Relaxed surfaces of PCu3Rh2Ir6S16 (I-42m)

Miller indices refer to the conventional cell with roughly a = 9.9 Å, c = 19.7 Å. A slab's termination, or an adsorbate's site, needn't be the most stable one. Unless it was free, the lattice is the bulk crystal's, which may come from another functional.

A (001) slab (12 Cu, 24 Ir, 4 P, 8 Rh and 64 S atoms), relaxed in r2SCAN with the first 58 atoms held:
112
Lattice="9.8949 0 0 0 9.8949 0 0 0 34.2004" pbc="T T F"
Cu 4.947 0 12.135
Cu 0 4.947 12.135
S 8.769 1.126 13.254
Ir 1.246 1.246 13.339
S 6.111 3.783 13.281
S 3.783 6.111 13.281
Ir 8.649 8.649 13.339
S 1.126 8.769 13.254
Rh 3.74 3.74 13.37
Rh 6.155 6.155 13.37
S 3.631 1.338 13.472
S 1.338 3.631 13.472
S 8.557 6.264 13.472
S 6.264 8.557 13.472
Cu 7.441 2.454 14.583
Cu 2.454 7.441 14.583
S 1.409 1.409 15.665
S 3.577 3.577 15.711
S 6.318 6.318 15.711
S 8.486 8.486 15.665
Ir 3.743 1.233 15.868
Ir 1.233 3.743 15.868
Ir 8.662 6.152 15.868
Ir 6.152 8.662 15.868
S 6.101 1.128 15.952
S 8.767 3.794 15.952
S 1.128 6.101 15.952
S 3.794 8.767 15.952
P 0 0 17.1
P 4.947 4.947 17.1
S 3.794 1.128 18.248
S 1.128 3.794 18.248
S 8.767 6.101 18.248
S 6.101 8.767 18.248
Ir 6.152 1.233 18.332
Ir 8.662 3.743 18.332
Ir 1.233 6.152 18.332
Ir 3.743 8.662 18.332
S 8.486 1.409 18.536
S 6.318 3.577 18.49
S 3.577 6.318 18.49
S 1.409 8.486 18.536
Cu 2.454 2.454 19.618
Cu 7.441 7.441 19.618
S 6.264 1.338 20.728
S 8.557 3.631 20.728
S 1.338 6.264 20.728
S 3.631 8.557 20.728
Rh 6.155 3.74 20.83
Rh 3.74 6.155 20.83
S 1.126 1.126 20.947
Ir 8.649 1.246 20.862
S 3.783 3.783 20.92
S 6.111 6.111 20.92
Ir 1.246 8.649 20.862
S 8.769 8.769 20.947
Cu 4.947 0 22.065
Cu 0 4.947 22.065
P 0 0 7.336
S 3.901 1.154 8.508
S 8.617 1.278 8.486
S 6.379 3.516 8.491
S 1.154 3.901 8.508
S 8.741 5.994 8.508
S 3.516 6.379 8.491
S 1.278 8.617 8.486
S 5.994 8.741 8.508
Ir 6.192 1.136 8.627
Ir 8.759 3.703 8.627
Ir 1.136 6.192 8.627
Ir 3.703 8.759 8.627
Cu 2.523 2.523 9.718
Cu 7.372 7.372 9.718
Rh 8.671 1.224 10.895
S 6.32 1.331 10.861
S 8.564 3.575 10.861
Ir 6.233 3.662 10.928
Ir 3.662 6.233 10.928
S 1.331 6.32 10.861
S 3.575 8.564 10.861
Rh 1.224 8.671 10.895
S 1.161 1.161 10.987
S 3.845 3.845 11.011
S 6.05 6.05 11.011
S 8.734 8.734 10.987
S 8.768 1.127 23.221
S 6.086 3.809 23.179
S 3.809 6.086 23.179
S 1.127 8.768 23.221
Rh 1.263 1.263 23.314
S 3.607 1.361 23.341
S 1.361 3.607 23.341
Ir 3.702 3.702 23.267
Ir 6.193 6.193 23.267
S 8.534 6.288 23.341
S 6.288 8.534 23.341
Rh 8.632 8.632 23.314
Cu 7.441 2.454 24.49
Cu 2.454 7.441 24.49
Ir 3.796 1.231 25.578
Ir 1.231 3.796 25.578
Ir 8.663 6.099 25.578
Ir 6.099 8.663 25.578
S 6.086 1.065 25.707
S 3.668 3.668 25.651
S 8.83 3.809 25.707
S 1.065 6.086 25.707
S 6.227 6.227 25.651
S 3.809 8.83 25.707
S 1.431 1.431 25.754
S 8.464 8.464 25.754
P 4.947 4.947 26.805

A (112) slab (12 Cu, 24 Ir, 4 P, 8 Rh and 64 S atoms), relaxed in r2SCAN with the first 44 atoms held:
112
Lattice="12.1475 0 0 0 13.9935 0 0 0 25.0526" pbc="T T F"
S 8.092 6.997 10.434
S 8.098 0 10.505
S 2.032 3.514 10.585
S 2.032 10.48 10.585
S 2.227 0 10.687
S 4.995 1.646 10.69
S 11.081 1.885 10.677
S 8.265 3.516 10.687
S 11.061 5.112 10.706
S 4.973 5.404 10.674
S 2.174 6.997 10.716
S 4.973 8.59 10.674
S 11.061 8.882 10.706
S 8.265 10.477 10.687
S 11.081 12.109 10.677
S 4.995 12.347 10.69
Cu 6.06 3.526 11.44
Cu 6.06 10.467 11.44
Cu 0.059 0 11.457
Cu 0.027 6.997 11.503
Rh 4.085 0 12.137
Ir 10.147 3.479 12.148
Ir 10.147 10.515 12.148
Ir 4.028 6.997 12.163
P 8.118 0 12.89
Cu 2.044 3.498 12.89
P 8.118 6.997 12.89
Cu 2.044 10.495 12.89
S 3.146 1.622 13.647
S 3.146 12.372 13.647
S 0.04 0 13.744
S 5.865 0 13.674
S 9.253 1.938 13.69
S 12.017 3.483 13.653
S 9.291 5.005 13.716
S 3.128 5.375 13.672
S 5.797 6.997 13.691
S 3.128 8.618 13.672
S 9.291 8.989 13.716
S 12.017 10.51 13.653
S 9.253 12.055 13.69
S 6.093 3.516 13.769
S 0.032 6.997 13.803
S 6.093 10.477 13.769
P 12.127 6.997 7.499
P 0.05 0 7.59
S 10.075 0 8.021
S 7.211 1.606 7.982
S 1.085 1.848 8.037
Cu 6.034 3.413 8.002
S 3.877 3.531 7.999
S 10.117 3.479 8.049
S 1.039 5.193 7.991
S 7.138 5.304 8.033
S 4.079 6.997 7.987
S 10.03 6.997 7.989
S 7.138 8.689 8.033
S 1.039 8.801 7.991
S 3.877 10.463 7.999
S 10.117 10.515 8.049
Cu 6.034 10.58 8.002
S 1.085 12.145 8.037
S 7.211 12.387 7.982
S 4.08 0 8.081
Ir 3.1 1.771 9.345
Ir 9.139 1.761 9.34
Ir 12.12 3.522 9.319
Ir 9.115 5.211 9.309
Rh 3.03 5.33 9.293
Ir 6.06 6.997 9.26
Rh 3.03 8.664 9.293
Ir 9.115 8.782 9.309
Ir 12.12 10.472 9.319
Ir 3.1 12.222 9.345
Ir 9.139 12.233 9.34
Rh 6.062 0 9.366
Ir 2.055 0 14.988
Rh 11.169 1.725 15.033
Ir 5.097 1.755 15.017
Ir 5.077 5.242 15.041
Ir 11.185 5.239 15.044
Rh 2.057 6.997 15.046
Ir 5.077 8.751 15.041
Ir 11.185 8.754 15.044
Ir 5.097 12.239 15.017
Rh 11.169 12.268 15.033
Ir 8.106 3.484 15.05
Ir 8.106 10.509 15.05
S 4.067 0 16.263
S 10.156 3.481 16.311
S 4.072 6.997 16.313
S 10.156 10.512 16.311
S 10.283 0 16.444
S 0.969 1.598 16.366
S 7.012 1.891 16.417
S 4.236 3.484 16.384
S 7.033 5.105 16.399
S 0.97 5.368 16.411
S 10.341 6.997 16.401
S 0.97 8.625 16.411
S 7.033 8.889 16.399
S 4.236 10.51 16.384
S 7.012 12.103 16.417
S 0.969 12.395 16.366
Cu 8.11 0 16.844
Cu 2.049 3.482 16.778
Cu 8.155 6.997 16.773
Cu 2.049 10.511 16.778
Ir 0.03 0 17.637
Ir 6.078 3.508 17.686
Rh 0.065 6.997 17.695
Ir 6.078 10.486 17.686

A (110) slab (12 Cu, 24 Ir, 4 P, 8 Rh and 64 S atoms), relaxed in r2SCAN with the first 56 atoms held:
112
Lattice="12.1475 0 0 -4.0876 11.4392 0 0 0 26.7407" pbc="T T F"
S 11.012 0.8 10.635
S 2.857 6.546 10.582
S 1.087 3.536 10.689
S 5.096 9.226 10.689
Ir 3.011 2.134 10.799
Ir 0.955 7.886 10.812
Ir 7.064 7.886 10.799
Rh 9.098 2.148 10.866
S -0.965 9.239 10.928
S 4.972 0.758 10.952
S 7.174 3.504 10.981
S 9.019 6.502 10.952
P 0 0 12.574
S 2.252 0.784 12.574
S 8.077 0.854 12.574
Ir 6.09 2.113 12.574
S 4.056 3.264 12.574
S 9.974 3.546 12.574
Cu -0.027 4.333 12.574
Ir 8.12 4.993 12.574
P 4.03 5.72 12.574
S 6.351 6.521 12.574
S -0.032 6.633 12.574
Rh -2.022 7.895 12.574
S 8.079 9.054 12.574
S 1.803 9.237 12.574
Cu 3.971 10.006 12.574
Rh -0.055 10.687 12.574
S 4.972 0.758 14.196
S 7.174 3.504 14.167
S 9.019 6.502 14.196
S -0.965 9.239 14.22
Ir 3.011 2.134 14.349
Rh 9.098 2.148 14.282
Ir 0.955 7.886 14.335
Ir 7.064 7.886 14.349
S 11.012 0.8 14.512
S 1.087 3.536 14.459
S 5.096 9.226 14.459
S 2.857 6.546 14.566
Cu 6.088 4.27 16.044
Cu 6.074 0 16.072
S 8.248 0.764 16.057
S 2.024 0.88 16.09
Ir 0.015 2.161 16.053
S 10.116 3.415 16.057
S 3.883 3.517 16.054
Ir 2.001 4.978 16.092
Cu -2.044 5.72 16.072
S 0.13 6.483 16.087
S 6.054 6.599 16.054
Ir 4.045 7.88 16.092
S 1.998 9.135 16.087
S 7.913 9.237 16.09
Cu -2.03 9.989 16.1
Ir 6.031 10.698 16.053
S 4.579 0.246 7.283
S 7.517 4.035 7.326
S 8.597 5.966 7.287
S -0.59 9.797 7.287
S 10.915 0.853 7.446
S 1.162 3.454 7.417
S 2.83 6.558 7.41
S 5.219 9.192 7.417
Ir 3.004 1.923 7.506
Ir 7.043 7.641 7.522
Rh 1.023 8.085 7.485
Ir 9.098 2.375 7.572
S 8.27 0.809 9.04
S 3.834 3.459 9.024
Ir 2.009 4.988 9.04
S 0.161 6.548 8.995
S 7.875 9.201 9.013
Cu 6.067 0.035 9.065
S 1.926 0.867 9.139
Ir -0.005 2.168 9.087
Cu 6.058 4.245 9.105
Cu -2.042 5.777 9.053
Ir 4.034 7.873 9.057
S 2.069 9.153 9.126
Cu -2.056 9.968 9.051
Ir 6.031 10.708 9.075
S 10.194 3.46 9.168
S 5.974 6.584 9.16
S 11.032 0.786 17.607
S 1.069 3.508 17.658
S 2.94 6.487 17.659
S 5.116 9.252 17.658
Ir 3.031 2.156 17.837
Ir 9.047 2.184 17.839
S 7.178 3.501 17.836
Ir 7.05 7.859 17.837
S -0.919 9.206 17.819
Rh 0.937 7.899 17.884
S 4.935 0.812 17.953
S 8.956 6.519 17.953
Cu -0.392 4.541 18.955
Cu 3.653 10.28 18.955
Ir -2.004 7.949 19.236
Ir -0.099 10.651 19.236
Rh 6.079 2.245 19.276
Rh 7.991 4.959 19.276
S 2.155 0.633 19.524
S 7.953 0.934 19.547
S 4.117 3.523 19.53
S 9.857 3.635 19.547
P 4.057 5.7 19.499
S 6.128 6.377 19.53
S 8.188 9.197 19.524
P -4.03 11.399 19.479
S -0.171 6.618 19.598
S 1.771 9.374 19.597
